Relaxed structures: Fm-3m MgO(100) on Pbam Bi2Al4O9(010)

10 cells of MgO(100) on 2 of Bi2Al4O9(010), with [011] along [001]; the film is strained by +4.0% and −4.1% in the plane and +0.0% along its normal. The learned potential PET-MAD placed the film on the substrate, for up to three pairs of terminations. DFT then relaxed up to 6 Å on each side of the interface, with the rest of the substrate held and the rest of the film rigid, and the same atoms of each slab alone.

The interface (40 Al, 20 Bi, 90 Mg and 180 O atoms), relaxed in r2SCAN+rVV10:
330
Lattice="5.6766 0 0 0 15.3909 0 0 0 53.76" pbc="T T F"
Bi 5.572 1.95 6.615
Bi 5.572 9.645 6.615
O 1.671 2.85 6.862
O 1.671 10.545 6.862
O 4.438 3.17 7.789
O 4.438 10.865 7.789
Al 2.818 2.617 8.147
Al 2.818 10.312 8.147
O 0.07 0.734 8.372
O 2.887 0.828 8.435
O 0.07 8.429 8.372
O 2.887 8.524 8.435
Al 1.49 7.62 9.301
Al 4.265 7.638 9.309
Al 1.49 15.315 9.301
Al 4.265 15.334 9.309
O 2.351 3.442 9.617
O 2.351 11.138 9.617
O 2.864 6.432 9.678
O 2.864 14.128 9.678
O 0.027 6.534 9.762
O 0.027 14.229 9.762
Bi 0.128 2.687 10.504
Al 2.767 4.877 10.518
Bi 0.128 10.382 10.504
Al 2.767 12.573 10.518
O 4.269 0.934 10.847
O 4.269 8.629 10.847
O 1.446 0.922 10.855
O 1.446 8.617 10.855
O 4.231 4.781 11.545
O 4.231 12.477 11.545
O 1.386 4.856 11.636
O 1.386 12.552 11.636
Al 2.868 1.151 11.93
Bi 5.615 6.415 11.903
Al 2.868 8.847 11.93
Bi 5.615 14.111 11.903
O 2.83 2.782 12.557
O 2.83 10.477 12.557
O 0 2.746 12.691
O 0 10.442 12.691
O 2.838 0 13.246
Al 1.477 3.848 13.246
Al 4.199 3.848 13.246
O 2.838 7.695 13.246
Al 1.477 11.543 13.246
Al 4.199 11.543 13.246
O 0 4.949 13.8
O 0 12.645 13.8
O 2.838 4.905 13.951
O 2.838 12.601 13.951
Bi 0 1.285 14.583
Al 2.838 6.551 14.559
Bi 0 8.98 14.583
Al 2.838 14.246 14.559
O 1.421 2.874 14.915
O 4.256 2.874 14.915
O 1.421 10.569 14.915
O 4.256 10.569 14.915
O 1.421 6.722 15.627
O 4.256 6.722 15.627
O 1.421 14.417 15.627
O 4.256 14.417 15.627
Al 2.838 2.703 15.983
Bi 0 5.132 15.959
Al 2.838 10.398 15.983
Bi 0 12.828 15.959
O 2.838 1.058 16.59
O 2.838 8.753 16.59
O 0 1.102 16.742
O 0 8.797 16.742
Al 1.477 0 17.296
Al 4.199 0 17.296
O 2.838 3.848 17.296
Al 1.477 7.695 17.296
Al 4.199 7.695 17.296
O 2.838 11.543 17.296
O 0 6.594 17.851
O 0 14.289 17.851
O 2.838 6.638 18.002
O 2.838 14.333 18.002
Bi 0 2.563 18.634
Al 2.838 4.992 18.61
Bi 0 10.259 18.634
Al 2.838 12.688 18.61
O 1.421 0.974 18.966
O 4.256 0.974 18.966
O 1.421 8.669 18.966
O 4.256 8.669 18.966
O 1.421 4.821 19.677
O 4.256 4.821 19.677
O 1.421 12.517 19.677
O 4.256 12.517 19.677
Al 2.838 1.145 20.034
Bi 0 6.411 20.01
Al 2.838 8.84 20.034
Bi 0 14.106 20.01
O 2.838 2.79 20.641
O 2.838 10.486 20.641
O 0 2.746 20.793
O 0 10.442 20.793
O 2.838 0 21.347
Al 1.477 3.848 21.347
Al 4.199 3.848 21.347
O 2.838 7.695 21.347
Al 1.477 11.543 21.347
Al 4.199 11.543 21.347
O 0 4.931 21.924
O 0 12.648 21.921
O 2.838 4.889 22.014
O 2.838 12.595 22.033
Al 2.838 6.514 22.596
Al 2.84 14.227 22.63
Bi 5.675 9.026 22.687
Bi 0.001 1.371 22.838
O 1.418 10.59 23.007
O 4.257 10.592 23.01
O 1.452 2.932 23.139
O 4.226 2.932 23.138
O 1.433 6.686 23.654
O 4.244 6.685 23.655
O 1.439 14.414 23.715
O 4.241 14.413 23.715
Bi 0 5.042 24.103
Al 2.836 10.5 24.093
Bi 0.004 12.745 24.093
Al 2.839 2.84 24.325
O 2.838 8.851 24.725
O 0 8.831 24.858
O 0.001 1.088 24.989
O 2.839 1.15 24.954
Al 1.458 7.686 25.17
Al 4.219 7.685 25.17
O 2.824 11.82 25.197
Al 1.462 15.318 25.308
Al 4.217 15.317 25.308
O 2.84 4.127 25.536
O 0 6.644 25.822
O 0.002 14.29 25.936
O 2.838 6.917 26.163
O 2.839 14.433 26.253
Al 2.835 12.633 26.744
Al 2.84 5.265 26.939
O 4.211 12.242 27.774
O 1.466 12.252 27.789
Bi 0.002 6.754 28.034
O 1.469 5.306 28.087
O 4.211 5.307 28.087
Bi 5.67 13.619 28.082
Mg 1.473 5.183 30.263
Mg 4.21 5.183 30.264
O 0.003 6.812 30.316
Mg 1.456 11.47 30.257
Mg 4.228 11.468 30.268
O 0.003 3.709 30.441
O 2.841 3.691 30.446
O 2.841 6.904 30.395
O 0.003 9.918 30.359
O 2.841 9.954 30.385
O 0.003 13.023 30.354
O 0.004 0.667 30.452
O 2.842 0.706 30.459
Mg 1.417 2.224 30.476
Mg 4.266 2.224 30.476
Mg 1.46 8.441 30.476
Mg 4.223 8.441 30.476
O 2.843 13.075 30.459
Mg 1.47 14.61 30.567
Mg 4.214 14.611 30.569
Mg 0.003 3.789 32.506
Mg 2.842 3.781 32.52
O 1.422 5.311 32.496
O 4.261 5.311 32.496
Mg 0.003 6.812 32.502
Mg 2.842 6.824 32.474
O 1.413 8.393 32.505
O 4.27 8.394 32.505
Mg 0.004 9.956 32.49
Mg 2.841 9.963 32.508
O 1.417 11.476 32.5
O 4.267 11.476 32.499
Mg 0.004 12.979 32.542
Mg 2.841 12.979 32.527
Mg 0.004 0.711 32.577
Mg 2.842 0.724 32.586
O 1.421 2.224 32.562
O 4.263 2.224 32.562
O 1.416 14.545 32.567
O 4.268 14.546 32.568
O 0.004 0.696 34.644
O 2.842 0.696 34.643
Mg 1.42 2.249 34.636
Mg 4.263 2.249 34.636
O 0.003 3.784 34.625
O 2.842 3.782 34.626
Mg 1.424 5.318 34.614
Mg 4.259 5.318 34.614
O 0.003 6.853 34.61
O 2.842 6.856 34.608
Mg 1.422 8.389 34.605
Mg 4.262 8.389 34.605
O 0.003 9.932 34.613
O 2.842 9.932 34.609
Mg 1.421 11.463 34.624
Mg 4.262 11.463 34.624
O 0.003 13 34.629
O 2.842 13 34.627
Mg 1.423 14.542 34.639
Mg 4.261 14.542 34.639
Mg 0.004 0.698 36.721
Mg 2.842 0.698 36.721
O 1.423 2.237 36.721
O 4.261 2.237 36.721
Mg 0.004 3.776 36.721
Mg 2.842 3.776 36.721
O 1.423 5.315 36.721
O 4.261 5.315 36.721
Mg 0.004 6.854 36.721
Mg 2.842 6.854 36.721
O 1.423 8.394 36.721
O 4.261 8.394 36.721
Mg 0.004 9.933 36.721
Mg 2.842 9.933 36.721
O 1.423 11.472 36.721
O 4.261 11.472 36.721
Mg 0.004 13.011 36.721
Mg 2.842 13.011 36.721
O 1.423 14.55 36.721
O 4.261 14.55 36.721
O 0.004 0.698 38.814
O 2.842 0.698 38.814
Mg 1.423 2.237 38.814
Mg 4.261 2.237 38.814
O 0.004 3.776 38.814
O 2.842 3.776 38.814
Mg 1.423 5.315 38.814
Mg 4.261 5.315 38.814
O 0.004 6.854 38.814
O 2.842 6.854 38.814
Mg 1.423 8.394 38.814
Mg 4.261 8.394 38.814
O 0.004 9.933 38.814
O 2.842 9.933 38.814
Mg 1.423 11.472 38.814
Mg 4.261 11.472 38.814
O 0.004 13.011 38.814
O 2.842 13.011 38.814
Mg 1.423 14.55 38.814
Mg 4.261 14.55 38.814
Mg 0.004 0.698 40.908
Mg 2.842 0.698 40.908
O 1.423 2.237 40.908
O 4.261 2.237 40.908
Mg 0.004 3.776 40.908
Mg 2.842 3.776 40.908
O 1.423 5.315 40.908
O 4.261 5.315 40.908
Mg 0.004 6.854 40.908
Mg 2.842 6.854 40.908
O 1.423 8.394 40.908
O 4.261 8.394 40.908
Mg 0.004 9.933 40.908
Mg 2.842 9.933 40.908
O 1.423 11.472 40.908
O 4.261 11.472 40.908
Mg 0.004 13.011 40.908
Mg 2.842 13.011 40.908
O 1.423 14.55 40.908
O 4.261 14.55 40.908
O 0.001 0.698 42.986
O 2.84 0.698 42.986
Mg 1.421 2.237 43.002
Mg 4.259 2.237 43.002
O 0.001 3.776 42.986
O 2.84 3.776 42.986
Mg 1.421 5.315 43.002
Mg 4.259 5.315 43.002
O 0.001 6.854 42.986
O 2.84 6.854 42.986
Mg 1.421 8.393 43.002
Mg 4.259 8.393 43.002
O 0.001 9.932 42.986
O 2.84 9.932 42.986
Mg 1.421 11.471 43.002
Mg 4.259 11.471 43.002
O 0.001 13.01 42.986
O 2.84 13.01 42.986
Mg 1.421 14.55 43.002
Mg 4.259 14.55 43.002
Mg 0.001 0.698 45.093
Mg 2.839 0.698 45.093
O 1.419 2.237 45.075
O 4.257 2.237 45.075
Mg 0.001 3.776 45.093
Mg 2.839 3.776 45.093
O 1.419 5.315 45.075
O 4.257 5.315 45.075
Mg 0.001 6.854 45.093
Mg 2.839 6.854 45.093
O 1.419 8.393 45.075
O 4.257 8.393 45.075
Mg 0.001 9.932 45.093
Mg 2.839 9.932 45.093
O 1.419 11.471 45.075
O 4.257 11.471 45.075
Mg 0.001 13.011 45.093
Mg 2.839 13.011 45.093
O 1.419 14.549 45.075
O 4.257 14.549 45.075
O 0 0.698 47.193
O 2.839 0.698 47.193
Mg 1.419 2.237 47.176
Mg 4.258 2.237 47.176
O 0 3.776 47.193
O 2.839 3.776 47.193
Mg 1.419 5.315 47.176
Mg 4.258 5.315 47.176
O 0 6.854 47.193
O 2.839 6.854 47.193
Mg 1.419 8.393 47.176
Mg 4.258 8.393 47.176
O 0 9.932 47.193
O 2.839 9.932 47.193
Mg 1.419 11.471 47.176
Mg 4.258 11.471 47.176
O 0 13.01 47.193
O 2.839 13.01 47.193
Mg 1.419 14.549 47.176
Mg 4.258 14.549 47.176

The strained slab of Fm-3m MgO(100) alone (90 Mg and 90 O atoms), relaxed in r2SCAN+rVV10:
180
Lattice="5.6766 0 0 0 15.3909 0 0 0 30.24" pbc="T T F"
O 0.006 0.73 6.713
O 2.844 0.73 6.713
O 0.006 3.808 6.713
O 2.844 3.808 6.713
O 0.006 6.886 6.713
O 2.844 6.886 6.713
O 0.006 9.964 6.713
O 2.844 9.964 6.713
O 0.006 13.042 6.713
O 2.844 13.042 6.713
Mg 1.425 2.269 6.754
Mg 4.263 2.269 6.753
Mg 1.425 5.347 6.754
Mg 4.263 5.347 6.753
Mg 1.425 8.425 6.754
Mg 4.263 8.425 6.754
Mg 1.425 11.503 6.754
Mg 4.263 11.503 6.754
Mg 1.425 14.582 6.754
Mg 4.263 14.581 6.754
Mg 0.006 0.73 8.829
Mg 2.844 0.73 8.829
O 1.425 2.269 8.836
O 4.263 2.269 8.836
Mg 0.006 3.808 8.829
Mg 2.844 3.808 8.829
O 1.425 5.347 8.836
O 4.263 5.347 8.836
Mg 0.006 6.886 8.829
Mg 2.844 6.886 8.829
O 1.425 8.425 8.836
O 4.263 8.425 8.836
Mg 0.006 9.964 8.829
Mg 2.844 9.964 8.829
O 1.425 11.503 8.836
O 4.263 11.503 8.836
Mg 0.006 13.042 8.829
Mg 2.844 13.042 8.829
O 1.425 14.582 8.836
O 4.263 14.581 8.836
O 0.006 0.73 10.93
O 2.844 0.73 10.93
Mg 1.425 2.269 10.931
Mg 4.263 2.269 10.931
O 0.006 3.808 10.93
O 2.844 3.808 10.93
Mg 1.425 5.347 10.931
Mg 4.264 5.347 10.931
O 0.006 6.886 10.93
O 2.844 6.886 10.93
Mg 1.425 8.425 10.931
Mg 4.264 8.425 10.931
O 0.006 9.964 10.93
O 2.844 9.964 10.93
Mg 1.425 11.503 10.931
Mg 4.264 11.503 10.931
O 0.006 13.042 10.93
O 2.844 13.042 10.93
Mg 1.425 14.582 10.931
Mg 4.263 14.582 10.931
Mg 0.006 0.73 13.027
Mg 2.845 0.73 13.027
O 1.425 2.269 13.027
O 4.264 2.269 13.027
Mg 0.006 3.808 13.027
Mg 2.845 3.808 13.027
O 1.425 5.347 13.027
O 4.264 5.347 13.027
Mg 0.006 6.886 13.027
Mg 2.845 6.886 13.027
O 1.425 8.425 13.027
O 4.264 8.425 13.027
Mg 0.006 9.964 13.027
Mg 2.845 9.964 13.027
O 1.425 11.503 13.027
O 4.264 11.503 13.027
Mg 0.006 13.042 13.027
Mg 2.845 13.042 13.027
O 1.425 14.582 13.027
O 4.264 14.582 13.027
O 0.006 0.73 15.12
O 2.845 0.73 15.12
Mg 1.425 2.269 15.12
Mg 4.264 2.269 15.12
O 0.006 3.808 15.12
O 2.845 3.808 15.12
Mg 1.425 5.347 15.12
Mg 4.264 5.347 15.12
O 0.006 6.886 15.12
O 2.845 6.886 15.12
Mg 1.425 8.425 15.12
Mg 4.264 8.425 15.12
O 0.006 9.964 15.12
O 2.845 9.964 15.12
Mg 1.425 11.503 15.12
Mg 4.264 11.503 15.12
O 0.006 13.042 15.12
O 2.845 13.042 15.12
Mg 1.425 14.582 15.12
Mg 4.264 14.582 15.12
Mg 0.006 0.73 17.213
Mg 2.845 0.73 17.213
O 1.425 2.269 17.213
O 4.264 2.269 17.213
Mg 0.006 3.808 17.213
Mg 2.845 3.808 17.213
O 1.425 5.347 17.213
O 4.264 5.347 17.213
Mg 0.006 6.886 17.213
Mg 2.845 6.886 17.213
O 1.425 8.425 17.213
O 4.264 8.425 17.213
Mg 0.006 9.964 17.213
Mg 2.845 9.964 17.213
O 1.425 11.503 17.213
O 4.264 11.503 17.213
Mg 0.006 13.042 17.213
Mg 2.845 13.042 17.213
O 1.425 14.582 17.213
O 4.264 14.582 17.213
O 0.004 0.729 19.292
O 2.843 0.729 19.292
Mg 1.424 2.268 19.308
Mg 4.262 2.268 19.308
O 0.004 3.807 19.292
O 2.843 3.807 19.292
Mg 1.424 5.347 19.308
Mg 4.262 5.347 19.308
O 0.004 6.885 19.292
O 2.843 6.885 19.292
Mg 1.424 8.425 19.308
Mg 4.262 8.425 19.308
O 0.004 9.964 19.292
O 2.843 9.964 19.292
Mg 1.424 11.503 19.308
Mg 4.262 11.503 19.308
O 0.004 13.042 19.292
O 2.843 13.042 19.292
Mg 1.424 14.581 19.308
Mg 4.262 14.581 19.308
Mg 0.004 0.729 21.398
Mg 2.842 0.729 21.398
O 1.422 2.268 21.381
O 4.26 2.268 21.381
Mg 0.004 3.808 21.398
Mg 2.842 3.808 21.398
O 1.422 5.346 21.381
O 4.26 5.346 21.381
Mg 0.004 6.886 21.398
Mg 2.842 6.886 21.398
O 1.422 8.424 21.381
O 4.26 8.424 21.381
Mg 0.004 9.964 21.398
Mg 2.842 9.964 21.398
O 1.422 11.503 21.381
O 4.26 11.503 21.381
Mg 0.004 13.042 21.398
Mg 2.842 13.042 21.398
O 1.422 14.581 21.381
O 4.26 14.581 21.381
O 0.003 0.729 23.499
O 2.841 0.729 23.499
Mg 1.422 2.268 23.482
Mg 4.261 2.268 23.482
O 0.003 3.807 23.499
O 2.841 3.807 23.499
Mg 1.422 5.346 23.482
Mg 4.261 5.346 23.482
O 0.003 6.885 23.499
O 2.841 6.885 23.499
Mg 1.422 8.424 23.482
Mg 4.261 8.424 23.482
O 0.003 9.964 23.499
O 2.841 9.964 23.499
Mg 1.422 11.503 23.482
Mg 4.261 11.503 23.482
O 0.003 13.042 23.499
O 2.841 13.042 23.499
Mg 1.422 14.581 23.482
Mg 4.261 14.581 23.482
